Relaxed structures from a DFT study of F2 adsorbed on 4H-SiC(0001), with one H on each top Si atom

They can include metastable forms and reference structures, such as a clean host or a free molecule. Learned potentials proposed many of the starting structures, and made any amorphous part.

A slab (C48F2H24Si48), relaxed in r2SCAN+rVV10 with the first 36 atoms held:
122
Lattice="10.6518 0 0 -5.3259 9.2248 0 0 0 28" pbc="T T F"
H 0 0 5
H 5.326 0 5
H 2.663 1.537 5
H 7.989 1.537 5
H 0 3.075 5
H 5.326 3.075 5
H -2.663 4.612 5
H 2.663 4.612 5
H 0 6.15 5
H 5.326 6.15 5
H -2.663 7.687 5
H 2.663 7.687 5
C 0 0 6.098
C 5.326 0 6.098
C 2.663 1.537 6.098
C 7.989 1.537 6.098
C 0 3.075 6.098
C 5.326 3.075 6.098
C -2.663 4.612 6.098
C 2.663 4.612 6.098
C 0 6.15 6.098
C 5.326 6.15 6.098
C -2.663 7.687 6.098
C 2.663 7.687 6.098
Si 3.551 0 6.729
Si 8.877 0 6.729
Si 0.888 1.537 6.729
Si 6.213 1.537 6.729
Si -1.775 3.075 6.729
Si 3.551 3.075 6.729
Si 0.888 4.612 6.729
Si 6.213 4.612 6.729
Si -1.775 6.15 6.729
Si 3.551 6.15 6.729
Si -4.438 7.687 6.729
Si 0.888 7.687 6.729
C 3.549 0 8.617
C 0.887 1.536 8.617
C 6.213 1.537 8.617
C -1.774 3.074 8.618
C 3.549 3.075 8.616
C 0.888 4.612 8.619
C 6.214 4.613 8.616
C 3.551 6.149 8.618
C -1.774 6.152 8.615
C -4.439 7.688 8.617
C 0.888 7.687 8.616
C 3.552 9.223 8.616
Si 2.66 1.538 9.248
Si 7.991 1.533 9.24
Si 0.003 3.072 9.248
Si 5.323 3.076 9.239
Si -2.661 4.616 9.24
Si 2.664 4.613 9.25
Si 0.001 6.149 9.246
Si 5.327 6.151 9.249
Si -2.665 7.687 9.248
Si 2.664 7.687 9.247
Si -0.002 9.223 9.243
Si 0.001 -0.001 9.252
C 0.001 -0.001 11.134
C 2.66 1.539 11.129
C 7.989 1.532 11.128
C 0.004 3.073 11.133
C 5.322 3.076 11.124
C -2.658 4.617 11.123
C 2.665 4.614 11.137
C 0.002 6.149 11.129
C 5.328 6.15 11.132
C -2.666 7.687 11.128
C 2.664 7.687 11.13
C -0.005 9.223 11.13
Si 7.1 3.085 11.722
Si 1.77 9.212 11.742
Si 1.772 -0.001 11.786
Si -0.875 1.532 11.771
Si 4.431 1.535 11.758
Si 1.777 3.074 11.771
Si -0.883 4.611 11.764
Si 4.439 4.617 11.769
Si -3.552 6.155 11.763
Si 1.778 6.151 11.77
Si -0.894 7.684 11.765
Si 4.443 7.691 11.786
C 7.102 3.086 13.621
C 1.778 0 13.659
C -0.889 1.541 13.679
C 4.438 1.536 13.654
C 1.771 3.071 13.663
C -0.884 4.618 13.656
C 4.443 4.604 13.676
C -3.55 6.154 13.656
C 1.778 6.15 13.661
C -0.884 7.686 13.655
C 4.441 7.681 13.658
C 1.776 9.222 13.661
Si 7.994 1.544 14.038
Si 5.327 3.064 14.224
Si 2.65 1.524 14.284
Si -0.003 3.079 14.292
Si -2.654 4.631 14.254
Si 2.656 4.607 14.283
Si 0.004 6.153 14.279
Si 5.325 6.164 14.287
Si -2.667 7.702 14.281
Si 2.691 7.675 14.287
Si -0.012 9.22 14.265
Si -5.313 9.203 14.505
H 5.471 2.99 15.748
H 7.965 4.581 15.746
H 5.329 0.011 15.757
H 2.682 1.541 15.773
H -0.005 3.092 15.778
H 2.657 4.609 15.773
H 5.335 6.145 15.776
H -0.003 6.152 15.769
H -2.649 7.682 15.769
H 2.658 7.692 15.774
F 7.71 1.708 15.955
H 6.91 2.23 16.097
H 10.226 0.265 16.6
F 9.801 0.526 17.437

A slab (C48F2H24Si48), relaxed in r2SCAN+rVV10 with the first 36 atoms held:
122
Lattice="10.6518 0 0 -5.3259 9.2248 0 0 0 28" pbc="T T F"
H 0 0 5
H 5.326 0 5
H 2.663 1.537 5
H 7.989 1.537 5
H 0 3.075 5
H 5.326 3.075 5
H -2.663 4.612 5
H 2.663 4.612 5
H 0 6.15 5
H 5.326 6.15 5
H -2.663 7.687 5
H 2.663 7.687 5
C 0 0 6.098
C 5.326 0 6.098
C 2.663 1.537 6.098
C 7.989 1.537 6.098
C 0 3.075 6.098
C 5.326 3.075 6.098
C -2.663 4.612 6.098
C 2.663 4.612 6.098
C 0 6.15 6.098
C 5.326 6.15 6.098
C -2.663 7.687 6.098
C 2.663 7.687 6.098
Si 3.551 0 6.729
Si 8.877 0 6.729
Si 0.888 1.537 6.729
Si 6.213 1.537 6.729
Si -1.775 3.075 6.729
Si 3.551 3.075 6.729
Si 0.888 4.612 6.729
Si 6.213 4.612 6.729
Si -1.775 6.15 6.729
Si 3.551 6.15 6.729
Si -4.438 7.687 6.729
Si 0.888 7.687 6.729
C 3.552 0.002 8.615
C 8.877 0 8.618
C 0.887 1.538 8.617
C 6.214 1.537 8.616
C -1.774 3.074 8.616
C 3.549 3.075 8.617
C 0.887 4.611 8.617
C 6.213 4.612 8.617
C -1.774 6.149 8.618
C 3.549 6.15 8.616
C -4.438 7.688 8.616
C 0.888 7.687 8.618
Si 0.001 0.001 9.249
Si 5.327 0 9.246
Si 2.661 1.537 9.248
Si 7.99 1.537 9.246
Si 5.324 3.073 9.243
Si -2.661 4.608 9.24
Si 2.66 4.613 9.248
Si 0.003 6.147 9.248
Si 5.323 6.151 9.239
Si -2.661 7.691 9.24
Si 2.664 7.688 9.25
Si 0.001 3.075 9.252
C 0.002 0.001 11.132
C 5.328 0 11.129
C 2.66 1.537 11.128
C 7.99 1.538 11.129
C 0.001 3.075 11.134
C 5.321 3.073 11.13
C 2.659 4.614 11.129
C 7.989 4.607 11.128
C 0.004 6.148 11.133
C 5.322 6.151 11.124
C -2.658 7.692 11.124
C 2.665 7.689 11.137
Si 7.096 3.063 11.742
Si -3.552 6.16 11.722
Si 1.774 0.006 11.763
Si 7.103 0.001 11.77
Si -0.883 1.541 11.786
Si 4.432 1.534 11.765
Si 1.772 3.074 11.786
Si -0.875 4.607 11.771
Si 4.43 4.61 11.758
Si 1.777 6.149 11.77
Si -0.882 7.686 11.764
Si 4.439 7.692 11.769
C -3.55 6.161 13.621
C 1.776 0.004 13.657
C 7.104 0.001 13.661
C -0.885 1.532 13.658
C 4.442 1.536 13.655
C 1.778 3.075 13.659
C 7.103 3.073 13.661
C -0.889 4.616 13.678
C 4.438 4.611 13.654
C 1.771 6.146 13.663
C -0.884 7.693 13.656
C 4.443 7.68 13.676
Si -2.657 4.62 14.038
Si 5.327 6.139 14.224
Si -0.001 0.014 14.287
Si 5.33 0.004 14.279
Si 8.017 1.526 14.287
Si 2.659 1.552 14.28
Si 5.314 3.07 14.265
Si 2.65 4.599 14.284
Si -0.003 6.154 14.291
Si -2.654 7.706 14.254
Si 2.656 7.683 14.283
Si 0.014 3.053 14.504
H 5.468 6.067 15.747
H -2.686 7.655 15.746
H 5.323 0.002 15.769
H 2.677 1.532 15.769
H 7.984 1.542 15.774
H 5.329 3.086 15.757
H 2.683 4.616 15.772
H -0.004 6.167 15.778
H 2.657 7.684 15.772
H -5.317 9.22 15.776
F 7.711 4.783 15.954
H 6.914 5.31 16.093
H -0.42 3.351 16.596
F -0.84 3.621 17.433

A slab (C48F2H24Si48), relaxed in r2SCAN+rVV10 with the first 36 atoms held:
122
Lattice="10.6518 0 0 -5.3259 9.2248 0 0 0 28" pbc="T T F"
H 0 0 5
H 5.326 0 5
H 2.663 1.537 5
H 7.989 1.537 5
H 0 3.075 5
H 5.326 3.075 5
H -2.663 4.612 5
H 2.663 4.612 5
H 0 6.15 5
H 5.326 6.15 5
H -2.663 7.687 5
H 2.663 7.687 5
C 0 0 6.098
C 5.326 0 6.098
C 2.663 1.537 6.098
C 7.989 1.537 6.098
C 0 3.075 6.098
C 5.326 3.075 6.098
C -2.663 4.612 6.098
C 2.663 4.612 6.098
C 0 6.15 6.098
C 5.326 6.15 6.098
C -2.663 7.687 6.098
C 2.663 7.687 6.098
Si 3.551 0 6.729
Si 8.877 0 6.729
Si 0.888 1.537 6.729
Si 6.213 1.537 6.729
Si -1.775 3.075 6.729
Si 3.551 3.075 6.729
Si 0.888 4.612 6.729
Si 6.213 4.612 6.729
Si -1.775 6.15 6.729
Si 3.551 6.15 6.729
Si -4.438 7.687 6.729
Si 0.888 7.687 6.729
C 3.55 0 8.616
C 8.877 0.001 8.617
C 0.888 1.538 8.618
C 6.214 1.539 8.616
C -1.774 3.075 8.617
C 3.551 3.074 8.618
C 0.888 4.61 8.616
C 6.214 4.612 8.619
C -1.775 6.149 8.618
C 3.551 6.149 8.616
C 0.888 7.688 8.617
C 6.211 7.687 8.615
Si 0.001 0.002 9.248
Si 5.326 0.004 9.239
Si 2.662 1.537 9.249
Si 7.99 1.54 9.248
Si 2.663 4.612 9.247
Si 7.99 4.609 9.248
Si 0.003 6.146 9.24
Si 5.326 6.149 9.246
Si -2.667 7.687 9.24
Si 2.666 7.688 9.243
Si 0 3.074 9.252
Si 5.325 3.074 9.25
C 0.002 0.002 11.128
C 5.327 0.004 11.124
C 2.662 1.536 11.132
C 7.989 1.541 11.129
C 0 3.074 11.134
C 5.324 3.074 11.137
C 2.662 4.611 11.13
C 7.989 4.608 11.133
C 0.004 6.147 11.128
C 5.326 6.148 11.129
C -2.669 7.686 11.123
C 2.668 7.691 11.13
Si 1.789 6.148 11.742
Si -0.896 7.694 11.721
Si 1.771 0.004 11.763
Si 7.107 0.006 11.758
Si -0.885 1.54 11.786
Si 4.434 1.539 11.769
Si 1.77 3.072 11.786
Si 7.102 3.073 11.771
Si -0.889 4.599 11.771
Si 4.436 4.611 11.77
Si 7.1 6.145 11.764
Si 4.445 7.691 11.765
C -0.898 7.693 13.62
C 1.772 0.002 13.656
C 7.103 -0.001 13.654
C 4.443 1.53 13.677
C 9.763 1.535 13.658
C 1.779 3.07 13.658
C 7.107 3.077 13.663
C -0.889 4.616 13.679
C 4.437 4.611 13.661
C 1.777 6.148 13.661
C 7.095 6.15 13.656
C 4.438 7.684 13.655
Si -0.009 6.149 14.039
Si 0.009 9.218 14.223
Si 10.642 0.011 14.28
Si 2.651 1.545 14.287
Si 8.008 1.542 14.283
Si 5.334 3.078 14.283
Si -2.665 4.617 14.292
Si 2.66 4.583 14.287
Si 5.321 6.148 14.279
Si -2.683 7.689 14.254
Si 2.673 7.695 14.265
Si 0.012 3.052 14.505
H -2.623 7.692 15.745
H 0.001 9.053 15.747
H 2.663 1.527 15.776
H 7.977 1.522 15.772
H 5.332 3.079 15.773
H 2.662 4.62 15.774
H 7.977 4.625 15.778
H 5.326 6.153 15.769
H 2.652 7.69 15.757
H 5.324 9.21 15.769
F -0.007 6.483 15.953
H -0.057 7.438 16.09
H -0.014 3.576 16.599
F -0.027 4.077 17.435

A slab (C48F2H24Si48), relaxed in r2SCAN+rVV10 with the first 36 atoms held:
122
Lattice="10.6518 0 0 -5.3259 9.2248 0 0 0 28" pbc="T T F"
H 0 0 5
H 5.326 0 5
H 2.663 1.537 5
H 7.989 1.537 5
H 0 3.075 5
H 5.326 3.075 5
H -2.663 4.612 5
H 2.663 4.612 5
H 0 6.15 5
H 5.326 6.15 5
H -2.663 7.687 5
H 2.663 7.687 5
C 0 0 6.098
C 5.326 0 6.098
C 2.663 1.537 6.098
C 7.989 1.537 6.098
C 0 3.075 6.098
C 5.326 3.075 6.098
C -2.663 4.612 6.098
C 2.663 4.612 6.098
C 0 6.15 6.098
C 5.326 6.15 6.098
C -2.663 7.687 6.098
C 2.663 7.687 6.098
Si 3.551 0 6.729
Si 8.877 0 6.729
Si 0.888 1.537 6.729
Si 6.213 1.537 6.729
Si -1.775 3.075 6.729
Si 3.551 3.075 6.729
Si 0.888 4.612 6.729
Si 6.213 4.612 6.729
Si -1.775 6.15 6.729
Si 3.551 6.15 6.729
Si -4.438 7.687 6.729
Si 0.888 7.687 6.729
C 3.551 0 8.617
C 8.877 0 8.617
C 0.888 1.537 8.617
C 6.214 1.537 8.617
C -1.775 3.075 8.617
C 3.551 3.075 8.617
C 0.888 4.612 8.617
C 6.214 4.612 8.617
C -1.775 6.15 8.617
C 3.551 6.15 8.617
C -4.438 7.687 8.617
C 0.888 7.687 8.617
Si 0 0 9.246
Si 5.326 0 9.246
Si 2.663 1.537 9.246
Si 7.989 1.538 9.246
Si 0 3.075 9.245
Si 5.326 3.075 9.246
Si -2.663 4.612 9.246
Si 2.663 4.612 9.246
Si 0 6.15 9.246
Si 5.326 6.15 9.246
Si -2.663 7.687 9.246
Si 2.663 7.687 9.246
C 0 0 11.129
C 5.326 0 11.129
C 2.663 1.538 11.129
C 7.989 1.538 11.129
C 0 3.075 11.129
C 5.326 3.075 11.129
C -2.663 4.612 11.129
C 2.663 4.612 11.129
C 0 6.15 11.129
C 5.326 6.15 11.129
C -2.663 7.687 11.129
C 2.663 7.687 11.129
Si 1.776 0 11.763
Si 7.101 0 11.763
Si -0.887 1.538 11.763
Si 4.439 1.537 11.763
Si 1.775 3.075 11.764
Si 7.102 3.075 11.764
Si -0.887 4.612 11.763
Si 4.439 4.612 11.763
Si -3.55 6.15 11.763
Si 1.776 6.15 11.763
Si -0.887 7.687 11.763
Si 4.439 7.687 11.764
C 1.776 0 13.656
C 7.101 0 13.655
C -0.887 1.537 13.655
C 4.438 1.537 13.655
C 1.775 3.075 13.656
C 7.102 3.075 13.658
C -0.887 4.612 13.654
C 4.438 4.613 13.655
C -3.55 6.15 13.654
C 1.776 6.15 13.655
C -0.887 7.687 13.656
C 4.439 7.687 13.656
Si 0 0 14.272
Si 5.327 0 14.272
Si 2.663 1.537 14.272
Si 7.99 1.536 14.273
Si 0 3.075 14.272
Si 5.325 3.075 14.272
Si -2.662 4.614 14.272
Si 2.663 4.613 14.272
Si 0 6.15 14.272
Si 5.327 6.15 14.272
Si -2.663 7.687 14.272
Si 2.663 7.688 14.272
H 0 0.001 15.763
H 5.327 0.001 15.763
H 2.663 1.537 15.763
H 7.994 1.529 15.761
H -0.002 3.075 15.763
H 5.318 3.075 15.763
H -2.658 4.622 15.761
H 2.664 4.613 15.763
H 0 6.149 15.763
H 5.328 6.148 15.763
H -2.664 7.686 15.762
H 2.662 7.688 15.763
F 6.979 3.09 17.821
F 8.334 3.094 18.171

A slab (C48F2H24Si48), relaxed in r2SCAN+rVV10 with the first 36 atoms held:
122
Lattice="10.6518 0 0 -5.3259 9.2248 0 0 0 28" pbc="T T F"
H 0 0 5
H 5.326 0 5
H 2.663 1.537 5
H 7.989 1.537 5
H 0 3.075 5
H 5.326 3.075 5
H -2.663 4.612 5
H 2.663 4.612 5
H 0 6.15 5
H 5.326 6.15 5
H -2.663 7.687 5
H 2.663 7.687 5
C 0 0 6.098
C 5.326 0 6.098
C 2.663 1.537 6.098
C 7.989 1.537 6.098
C 0 3.075 6.098
C 5.326 3.075 6.098
C -2.663 4.612 6.098
C 2.663 4.612 6.098
C 0 6.15 6.098
C 5.326 6.15 6.098
C -2.663 7.687 6.098
C 2.663 7.687 6.098
Si 3.551 0 6.729
Si 8.877 0 6.729
Si 0.888 1.537 6.729
Si 6.213 1.537 6.729
Si -1.775 3.075 6.729
Si 3.551 3.075 6.729
Si 0.888 4.612 6.729
Si 6.213 4.612 6.729
Si -1.775 6.15 6.729
Si 3.551 6.15 6.729
Si -4.438 7.687 6.729
Si 0.888 7.687 6.729
C 3.551 0 8.617
C 8.877 0 8.617
C 0.888 1.537 8.617
C 6.214 1.537 8.617
C -1.775 3.075 8.617
C 3.551 3.075 8.617
C 0.888 4.612 8.617
C 6.214 4.612 8.617
C -1.775 6.15 8.617
C 3.551 6.15 8.617
C -4.438 7.687 8.617
C 0.888 7.687 8.617
Si 0 0 9.246
Si 5.326 -0.001 9.246
Si 2.663 1.537 9.246
Si 7.989 1.537 9.246
Si 0.001 3.075 9.246
Si 5.326 3.074 9.246
Si -2.663 4.612 9.245
Si 2.663 4.612 9.246
Si 0.001 6.15 9.246
Si 5.326 6.15 9.246
Si -2.663 7.688 9.246
Si 2.663 7.687 9.246
C 0 0 11.129
C 5.326 -0.001 11.129
C 2.663 1.537 11.129
C 7.989 1.537 11.13
C 0.001 3.075 11.129
C 5.326 3.074 11.13
C -2.663 4.612 11.131
C 2.664 4.612 11.129
C 0.001 6.15 11.13
C 5.326 6.15 11.129
C -2.663 7.688 11.13
C 2.663 7.687 11.129
Si 1.775 0.001 11.764
Si 7.101 -0.001 11.765
Si -0.887 1.537 11.765
Si 4.438 1.536 11.765
Si 1.776 3.075 11.765
Si 7.1 3.072 11.762
Si -0.885 4.612 11.761
Si 4.438 4.612 11.765
Si 1.776 6.15 11.764
Si -3.552 6.152 11.761
Si -0.887 7.688 11.765
Si 4.438 7.688 11.765
C 1.776 -0.001 13.655
C 7.101 0 13.655
C -0.887 1.536 13.655
C 4.439 1.538 13.655
C 1.775 3.075 13.655
C 7.103 3.077 13.66
C -0.891 4.612 13.659
C 4.437 4.613 13.655
C -3.549 6.147 13.659
C 1.775 6.15 13.655
C -0.887 7.688 13.656
C 4.439 7.687 13.655
Si -2.663 4.612 14.215
Si 0.001 -0.001 14.275
Si 5.327 0.002 14.278
Si 2.663 1.537 14.275
Si 7.992 1.533 14.28
Si 0.002 3.07 14.277
Si 5.32 3.075 14.279
Si 2.662 4.612 14.275
Si 5.321 6.149 14.277
Si 0.002 6.154 14.277
Si -2.66 7.691 14.277
Si 2.663 7.687 14.275
H 0.001 -0.001 15.764
H 5.327 0.002 15.766
H 2.663 1.537 15.764
H 7.993 1.528 15.766
H 0.005 3.07 15.765
H 5.315 3.073 15.766
F -2.658 4.62 15.84
H 2.662 4.613 15.764
H 0.008 6.153 15.765
H 5.32 6.152 15.765
H -2.664 7.696 15.765
H 2.663 7.687 15.764
H 7.422 3.669 17.245
F 7.075 3.085 17.878

A slab (C48F2H24Si48), relaxed in r2SCAN+rVV10 with the first 36 atoms held:
122
Lattice="10.6518 0 0 -5.3259 9.2248 0 0 0 28" pbc="T T F"
H 0 0 5
H 5.326 0 5
H 2.663 1.537 5
H 7.989 1.537 5
H 0 3.075 5
H 5.326 3.075 5
H -2.663 4.612 5
H 2.663 4.612 5
H 0 6.15 5
H 5.326 6.15 5
H -2.663 7.687 5
H 2.663 7.687 5
C 0 0 6.098
C 5.326 0 6.098
C 2.663 1.537 6.098
C 7.989 1.537 6.098
C 0 3.075 6.098
C 5.326 3.075 6.098
C -2.663 4.612 6.098
C 2.663 4.612 6.098
C 0 6.15 6.098
C 5.326 6.15 6.098
C -2.663 7.687 6.098
C 2.663 7.687 6.098
Si 3.551 0 6.729
Si 8.877 0 6.729
Si 0.888 1.537 6.729
Si 6.213 1.537 6.729
Si -1.775 3.075 6.729
Si 3.551 3.075 6.729
Si 0.888 4.612 6.729
Si 6.213 4.612 6.729
Si -1.775 6.15 6.729
Si 3.551 6.15 6.729
Si -4.438 7.687 6.729
Si 0.888 7.687 6.729
C 3.551 0.001 8.617
C 8.876 0 8.616
C 0.888 1.539 8.616
C 6.214 1.538 8.617
C -1.775 3.074 8.618
C 3.552 3.075 8.617
C 0.888 4.612 8.619
C 6.214 4.61 8.616
C -1.775 6.149 8.616
C 3.551 6.149 8.618
C -4.438 7.688 8.617
C 0.885 7.687 8.615
Si 0 0.004 9.239
Si 5.327 0.002 9.248
Si 2.664 1.54 9.248
Si 7.987 1.537 9.249
Si 0 3.074 9.25
Si -2.663 4.612 9.246
Si 2.664 4.609 9.248
Si 0 6.149 9.246
Si 5.329 6.146 9.24
Si -2.66 7.688 9.243
Si 2.659 7.687 9.24
Si 5.326 3.074 9.252
C 0.001 0.004 11.124
C 5.328 0.002 11.128
C 2.663 1.541 11.129
C 7.987 1.536 11.132
C -0.002 3.074 11.137
C 5.326 3.074 11.134
C 2.663 4.608 11.133
C 7.988 4.611 11.13
C 0 6.148 11.129
C 5.33 6.147 11.128
C -2.659 7.691 11.13
C 2.657 7.685 11.124
Si -3.538 6.148 11.742
Si 4.43 7.694 11.722
Si 1.781 0.006 11.758
Si 7.097 0.004 11.763
Si 4.441 1.54 11.785
Si 9.76 1.539 11.769
Si 1.776 3.073 11.771
Si 7.096 3.072 11.786
Si -0.89 4.611 11.77
Si 4.437 4.598 11.771
Si 1.773 6.145 11.764
Si -0.882 7.691 11.765
C 4.428 7.692 13.622
C 1.777 -0.001 13.654
C 7.098 0.002 13.656
C -0.883 1.53 13.676
C 4.437 1.535 13.658
C 1.781 3.077 13.663
C 7.105 3.07 13.658
C -0.89 4.611 13.661
C 4.436 4.615 13.679
C -3.549 6.147 13.661
C 1.769 6.15 13.656
C -0.889 7.683 13.655
Si 5.317 6.148 14.037
Si -5.317 9.219 14.225
Si 5.315 0.011 14.28
Si 2.682 1.542 14.283
Si 7.977 1.545 14.287
Si 0.007 3.078 14.283
Si 2.661 4.616 14.292
Si 7.986 4.582 14.287
Si -0.005 6.148 14.279
Si -2.653 7.695 14.265
Si 2.643 7.689 14.254
Si 5.338 3.052 14.504
H 2.702 7.692 15.746
H 5.327 9.057 15.747
H 2.651 1.522 15.773
H 7.989 1.527 15.776
H 0.005 3.078 15.772
H -2.664 4.619 15.774
H 2.651 4.625 15.779
H -0.001 6.153 15.769
H -2.675 7.69 15.757
H -0.002 9.21 15.769
F 5.317 6.473 15.957
H 5.269 7.426 16.1
H 5.313 3.571 16.601
F 5.305 4.067 17.44
